Monoclinic Zr4P2SeS3 from first principles

This crystal was built from Zr2PS2 (R-3m; itself a constructed crystal) by replacing 25% of the S by Se in an ordered pattern.

Structure relaxed by r2SCAN+D3(BJ) in a DFT program. Relaxed separately: rVV10.

Computing times, on virtual CPUs of a shared AMD EPYC server
Method | k-points | One run
r2SCAN+D3(BJ) | 8×5×4 | 2.2 min on 1 CPU
rVV10 | 8×5×4 | 76 s on 1 CPU
HSE03+SOC | 8×5×4 | 5.1 min on 16 CPUs
One run is the wall time to compute the 10-atom cell from scratch, at fixed geometry with those k-points, plus any analysis of its bands, orbitals and charges, which differs between methods.

The formation energy's elemental references include orthorhombic P and the S8 molecule. The density of states is a broadened average over interpolated bands, and can be 20% or more from the value at the Fermi level itself.

The crystal is monoclinic (Pm). Its primitive cell in extended XYZ format, in Å:
10
Lattice="-1.8441 -3.194 0 -5.5281 3.1917 -0.0028 1.8394 -1.062 -9.0004" pbc="T T T"
P -3.687 2.129 -8.98
P -1.848 -1.062 -8.994
Se -3.683 2.126 -3.146
S -1.845 -1.064 -2.981
S -0.007 0.004 -5.989
S -3.686 -0.001 -5.998
Zr -0.007 -2.126 -7.429
Zr -1.843 1.064 -7.428
Zr -5.548 1.074 -1.531
Zr -1.823 1.052 -1.542

At 0 K, r2SCAN+D3(BJ) finds no imaginary vibration at the zone centre.

Property | r2SCAN+D3(BJ) | rVV10
Formation energy (eV/atom) | −1.698 | −1.483
Volume per atom (Å³) | 21.19 | 21.74
Bulk modulus (GPa) | n/a | 52
Density of states within 0.4 eV of E_F (states/eV per atom) | 0.32 | 0.34
Shear modulus (GPa) | n/a | 30

It has no band gap in r2SCAN+D3(BJ), and the states at the Fermi level are mainly Zr d. It has none in HSE03+SOC either.